Relaxed structures from a DFT study of benzaldehyde adsorbed on bare β-Mo2N(001)

They can include metastable forms and reference structures, such as a clean host or a free molecule. Learned potentials proposed many of the starting structures, and made any amorphous part.

A slab (C7H6Mo64N32O), relaxed in r2SCAN+rVV10 with the first 48 atoms held:
110
Lattice="12.0144 0 0 0 12.0144 0 0 0 27" pbc="T T F"
Mo 3.004 0 5
Mo 9.011 0 5
Mo 0 3.004 5
Mo 6.007 3.004 5
Mo 3.004 6.007 5
Mo 9.011 6.007 5
Mo 0 9.011 5
Mo 6.007 9.011 5
N 4.505 1.502 5.111
N 10.513 1.502 5.111
N 1.502 4.505 5.111
N 7.509 4.505 5.111
N 4.505 7.509 5.111
N 10.513 7.509 5.111
N 1.502 10.513 5.111
N 7.509 10.513 5.111
Mo 0 0 5.221
Mo 6.007 0 5.221
Mo 3.004 3.004 5.221
Mo 9.011 3.004 5.221
Mo 0 6.007 5.221
Mo 6.007 6.007 5.221
Mo 3.004 9.011 5.221
Mo 9.011 9.011 5.221
Mo 1.502 1.502 6.975
Mo 7.509 1.502 6.975
Mo 4.505 4.505 6.975
Mo 10.513 4.505 6.975
Mo 1.502 7.509 6.975
Mo 7.509 7.509 6.975
Mo 4.505 10.513 6.975
Mo 10.513 10.513 6.975
N 3.004 0 7.085
N 9.011 0 7.085
N 0 3.004 7.085
N 6.007 3.004 7.085
N 3.004 6.007 7.085
N 9.011 6.007 7.085
N 0 9.011 7.085
N 6.007 9.011 7.085
Mo 4.505 1.502 7.196
Mo 10.513 1.502 7.196
Mo 1.502 4.505 7.196
Mo 7.509 4.505 7.196
Mo 4.505 7.509 7.196
Mo 10.513 7.509 7.196
Mo 1.502 10.513 7.196
Mo 7.509 10.513 7.196
Mo 9.002 9.017 8.877
N 1.495 1.491 9.084
N 7.498 1.502 9.077
N 4.515 4.508 9.092
N 10.518 4.505 9.078
N 1.518 7.503 9.088
N 7.51 7.514 9.064
Mo 3 9.024 9.137
N 4.504 10.521 9.065
N 10.502 10.503 9.098
Mo 5.985 0.012 9.185
Mo 3.005 2.999 9.177
Mo 9.001 3.011 9.182
Mo 0.048 5.993 9.206
Mo 6.04 6.022 9.218
Mo 11.994 11.998 9.21
Mo 3.026 0.021 9.308
Mo 9.02 0.018 9.296
Mo 6.002 3.001 9.314
Mo 12.008 2.999 9.308
Mo 3 6.012 9.312
Mo 8.981 5.98 9.29
Mo 0.003 9.015 9.276
Mo 6.001 8.998 9.296
Mo 10.451 7.509 10.918
N 9.01 8.995 10.87
Mo 4.488 1.504 10.985
Mo 10.488 1.528 10.964
Mo 1.502 4.504 10.989
Mo 7.505 4.49 10.972
Mo 4.51 7.514 10.961
Mo 1.466 10.383 11.028
Mo 7.574 10.459 11.008
Mo 4.57 10.562 11.047
Mo 1.532 1.534 11.071
Mo 7.521 1.494 11.056
Mo 4.486 4.526 11.076
Mo 10.511 4.49 11.056
Mo 7.447 7.45 11.114
Mo 1.36 7.568 11.115
N 3.089 8.996 11.233
Mo 10.639 10.547 11.16
N 6.017 0.043 11.383
N 0.024 0.159 11.364
N 3.024 3.022 11.388
N 8.992 3.019 11.386
N 5.982 5.957 11.428
N 12.006 5.954 11.373
O 0.946 9.034 12.758
C 11.857 9.77 13.033
C 10.136 7.887 13.071
C 10.514 9.301 13.179
C 8.074 10.011 13.159
C 9.51 10.338 13.21
C 8.705 7.584 13.251
C 7.723 8.591 13.291
H 0.076 10.711 13.54
H 8.454 6.606 13.648
H 10.824 7.208 13.575
H 6.752 8.349 13.71
H 7.428 10.688 13.72
H 9.79 11.289 13.658

A slab (C7H6Mo64N32O), relaxed in r2SCAN+rVV10 with the first 48 atoms held:
110
Lattice="12.0144 0 0 0 12.0144 0 0 0 27" pbc="T T F"
Mo 3.004 0 5
Mo 9.011 0 5
Mo 0 3.004 5
Mo 6.007 3.004 5
Mo 3.004 6.007 5
Mo 9.011 6.007 5
Mo 0 9.011 5
Mo 6.007 9.011 5
N 4.505 1.502 5.111
N 10.513 1.502 5.111
N 1.502 4.505 5.111
N 7.509 4.505 5.111
N 4.505 7.509 5.111
N 10.513 7.509 5.111
N 1.502 10.513 5.111
N 7.509 10.513 5.111
Mo 0 0 5.221
Mo 6.007 0 5.221
Mo 3.004 3.004 5.221
Mo 9.011 3.004 5.221
Mo 0 6.007 5.221
Mo 6.007 6.007 5.221
Mo 3.004 9.011 5.221
Mo 9.011 9.011 5.221
Mo 1.502 1.502 6.975
Mo 7.509 1.502 6.975
Mo 4.505 4.505 6.975
Mo 10.513 4.505 6.975
Mo 1.502 7.509 6.975
Mo 7.509 7.509 6.975
Mo 4.505 10.513 6.975
Mo 10.513 10.513 6.975
N 3.004 0 7.085
N 9.011 0 7.085
N 0 3.004 7.085
N 6.007 3.004 7.085
N 3.004 6.007 7.085
N 9.011 6.007 7.085
N 0 9.011 7.085
N 6.007 9.011 7.085
Mo 4.505 1.502 7.196
Mo 10.513 1.502 7.196
Mo 1.502 4.505 7.196
Mo 7.509 4.505 7.196
Mo 4.505 7.509 7.196
Mo 10.513 7.509 7.196
Mo 1.502 10.513 7.196
Mo 7.509 10.513 7.196
Mo 9.019 9.005 8.877
N 1.492 1.499 9.092
N 7.503 1.501 9.078
N 4.513 4.516 9.084
N 10.523 4.505 9.077
N 1.503 7.499 9.064
N 7.52 7.518 9.098
Mo 3.007 8.997 9.134
N 4.489 10.518 9.088
N 10.511 10.507 9.064
Mo 5.959 0.015 9.207
Mo 3.002 3.008 9.177
Mo 9.021 2.997 9.183
Mo 0.023 5.995 9.184
Mo 6.027 6.024 9.21
Mo 11.981 12 9.217
Mo 9.041 0.027 9.29
Mo 0.005 3.006 9.314
Mo 6.013 3.008 9.308
Mo 2.981 5.986 9.307
Mo 9.002 5.989 9.296
Mo 0.006 9.023 9.296
Mo 6.005 9.007 9.276
Mo 3.007 12.01 9.312
N 9.012 9.027 10.87
Mo 7.571 10.512 10.919
Mo 4.504 1.504 10.989
Mo 10.517 1.516 10.972
Mo 1.519 4.503 10.985
Mo 7.533 4.479 10.964
Mo 1.436 7.459 11.047
Mo 4.54 7.64 11.027
Mo 10.447 7.561 11.008
Mo 1.498 10.507 10.96
Mo 1.521 1.482 11.076
Mo 7.511 1.518 11.056
Mo 4.475 4.475 11.071
Mo 10.501 4.513 11.056
Mo 4.648 10.456 11.115
Mo 10.575 10.57 11.114
Mo 7.381 7.476 11.161
N 2.92 9.025 11.229
N 0.025 0.05 11.428
N 6.016 0.054 11.374
N 2.983 2.986 11.388
N 9.03 2.988 11.386
N 5.984 5.849 11.364
N 12.004 5.964 11.383
O 5.061 8.992 12.757
C 6.165 8.255 13.032
C 7.892 10.135 13.072
C 8.509 7.681 13.211
C 9.947 8.003 13.159
C 7.509 8.721 13.179
C 10.303 9.422 13.29
C 9.326 10.433 13.25
H 5.93 7.315 13.542
H 7.21 10.815 13.582
H 9.581 11.41 13.648
H 8.226 6.731 13.657
H 10.591 7.324 13.719
H 11.276 9.659 13.708

A slab (C7H6Mo64N32O), relaxed in rev-vdW-DF2 with the first 48 atoms held:
110
Lattice="12.0456 0 0 0 12.0456 0 0 0 27.0702" pbc="T T F"
Mo 3.012 0 5.013
Mo 9.034 0 5.013
Mo 0 3.012 5.013
Mo 6.023 3.012 5.013
Mo 3.012 6.023 5.013
Mo 9.034 6.023 5.013
Mo 0 9.034 5.013
Mo 6.023 9.034 5.013
N 4.517 1.506 5.124
N 10.54 1.506 5.124
N 1.506 4.517 5.124
N 7.529 4.517 5.124
N 4.517 7.529 5.124
N 10.54 7.529 5.124
N 1.506 10.54 5.124
N 7.529 10.54 5.124
Mo 0 0 5.235
Mo 6.023 0 5.235
Mo 3.012 3.012 5.235
Mo 9.034 3.012 5.235
Mo 0 6.023 5.235
Mo 6.023 6.023 5.235
Mo 3.012 9.034 5.235
Mo 9.034 9.034 5.235
Mo 1.506 1.506 6.993
Mo 7.529 1.506 6.993
Mo 4.517 4.517 6.993
Mo 10.54 4.517 6.993
Mo 1.506 7.529 6.993
Mo 7.529 7.529 6.993
Mo 4.517 10.54 6.993
Mo 10.54 10.54 6.993
N 3.012 0 7.103
N 9.034 0 7.103
N 0 3.012 7.103
N 6.023 3.012 7.103
N 3.012 6.023 7.103
N 9.034 6.023 7.103
N 0 9.034 7.103
N 6.023 9.034 7.103
Mo 4.517 1.506 7.215
Mo 10.54 1.506 7.215
Mo 1.506 4.517 7.215
Mo 7.529 4.517 7.215
Mo 4.517 7.529 7.215
Mo 10.54 7.529 7.215
Mo 1.506 10.54 7.215
Mo 7.529 10.54 7.215
Mo 9.025 9.04 8.912
N 1.502 1.497 9.108
N 7.521 1.507 9.104
N 4.526 4.52 9.117
N 10.546 4.517 9.102
N 1.518 7.524 9.113
N 7.528 7.531 9.085
N 4.519 10.549 9.094
N 10.53 10.535 9.116
Mo 6.008 0.011 9.208
Mo 3.014 3.009 9.201
Mo 9.026 3.019 9.205
Mo 0.043 6.01 9.225
Mo 6.051 6.036 9.239
Mo 3.006 9.045 9.174
Mo 12.03 12.033 9.231
Mo 3.036 0.021 9.325
Mo 9.047 0.017 9.312
Mo 6.018 3.009 9.334
Mo 12.043 3.009 9.328
Mo 3.007 6.029 9.334
Mo 9.005 5.996 9.305
Mo 0.002 9.041 9.294
Mo 6.016 9.02 9.316
N 9.033 9.019 10.91
Mo 4.503 1.504 11.023
Mo 10.519 1.536 11.004
Mo 1.504 4.518 11.029
Mo 7.524 4.502 11.012
Mo 4.521 7.528 11.004
Mo 10.483 7.527 10.953
Mo 7.59 10.492 11.04
Mo 1.535 1.538 11.102
Mo 7.538 1.497 11.09
Mo 4.502 4.533 11.108
Mo 10.539 4.503 11.087
Mo 7.478 7.473 11.143
Mo 1.382 7.607 11.148
Mo 1.472 10.422 11.066
Mo 4.574 10.581 11.082
Mo 10.655 10.57 11.186
N 3.098 9.023 11.276
N 6.031 0.035 11.403
N 0.021 0.148 11.378
N 3.031 3.027 11.404
N 9.016 3.027 11.401
N 6.003 5.979 11.443
N 12.043 5.982 11.385
O 0.952 9.09 12.792
C 10.172 7.913 13.115
C 11.881 9.819 13.07
C 10.537 9.334 13.213
C 8.087 10.02 13.206
C 8.742 7.594 13.291
C 7.746 8.594 13.33
C 9.52 10.364 13.252
H 10.873 7.234 13.618
H 0.065 10.764 13.589
H 8.499 6.602 13.681
H 9.793 11.328 13.692
H 6.77 8.342 13.751
H 7.425 10.7 13.759

A slab (C7H6Mo64N32O), relaxed in vdW-DF2 with the first 48 atoms held:
110
Lattice="12.3616 0 0 0 12.3616 0 0 0 27.7803" pbc="T T F"
Mo 3.091 0 5.144
Mo 9.271 0 5.144
Mo 0 3.091 5.144
Mo 6.181 3.091 5.144
Mo 3.091 6.181 5.144
Mo 9.271 6.181 5.144
Mo 0 9.271 5.144
Mo 6.181 9.271 5.144
N 4.635 1.545 5.259
N 10.817 1.545 5.259
N 1.545 4.635 5.259
N 7.726 4.635 5.259
N 4.635 7.726 5.259
N 10.817 7.726 5.259
N 1.545 10.817 5.259
N 7.726 10.817 5.259
Mo 0 0 5.372
Mo 6.181 0 5.372
Mo 3.091 3.091 5.372
Mo 9.271 3.091 5.372
Mo 0 6.181 5.372
Mo 6.181 6.181 5.372
Mo 3.091 9.271 5.372
Mo 9.271 9.271 5.372
Mo 1.545 1.545 7.177
Mo 7.726 1.545 7.177
Mo 4.635 4.635 7.177
Mo 10.817 4.635 7.177
Mo 1.545 7.726 7.177
Mo 7.726 7.726 7.177
Mo 4.635 10.817 7.177
Mo 10.817 10.817 7.177
N 3.091 0 7.29
N 9.271 0 7.29
N 0 3.091 7.29
N 6.181 3.091 7.29
N 3.091 6.181 7.29
N 9.271 6.181 7.29
N 0 9.271 7.29
N 6.181 9.271 7.29
Mo 4.635 1.545 7.404
Mo 10.817 1.545 7.404
Mo 1.545 4.635 7.404
Mo 7.726 4.635 7.404
Mo 4.635 7.726 7.404
Mo 10.817 7.726 7.404
Mo 1.545 10.817 7.404
Mo 7.726 10.817 7.404
Mo 9.258 9.281 9.124
N 7.728 7.732 9.344
N 4.64 10.83 9.343
N 1.538 1.534 9.365
N 7.713 1.541 9.358
Mo 3.091 3.092 9.445
Mo 9.258 3.092 9.447
N 4.646 4.641 9.373
N 10.824 4.639 9.359
N 1.569 7.722 9.386
Mo 3.098 9.297 9.373
N 10.804 10.808 9.379
Mo 6.158 0.012 9.463
Mo 0.054 6.161 9.487
Mo 6.21 6.191 9.494
Mo 12.34 12.353 9.493
Mo 3.127 0.034 9.616
Mo 9.293 0.023 9.606
Mo 6.175 3.088 9.624
Mo 12.354 3.086 9.613
Mo 9.22 6.138 9.595
Mo 3.074 6.18 9.629
Mo 6.175 9.25 9.604
Mo 0.013 9.287 9.575
Mo 10.732 7.738 11.233
N 9.264 9.246 11.174
Mo 4.609 1.555 11.332
Mo 10.783 1.577 11.311
Mo 1.553 4.623 11.336
Mo 7.729 4.611 11.321
Mo 4.633 7.757 11.306
Mo 7.815 10.753 11.342
Mo 7.735 1.525 11.399
Mo 1.567 1.572 11.412
Mo 10.806 4.621 11.396
Mo 4.611 4.663 11.417
Mo 7.635 7.649 11.447
Mo 1.542 10.669 11.35
Mo 4.735 10.888 11.391
Mo 1.322 7.742 11.469
N 3.174 9.251 11.511
Mo 10.972 10.874 11.493
N 6.197 0.055 11.724
N 0.033 0.167 11.709
N 3.108 3.106 11.713
N 9.247 3.1 11.708
N 12.324 6.09 11.719
N 6.143 6.116 11.761
O 0.925 9.255 13.145
C 10.428 8.137 13.468
C 12.185 10.005 13.462
C 10.827 9.559 13.588
C 8.376 10.263 13.607
C 9.813 10.596 13.649
C 8.998 7.839 13.715
C 8.022 8.845 13.771
H 11.124 7.446 13.941
H 0.076 10.945 13.955
H 8.751 6.849 14.08
H 7.721 10.965 14.121
H 10.091 11.557 14.07
H 7.04 8.609 14.165
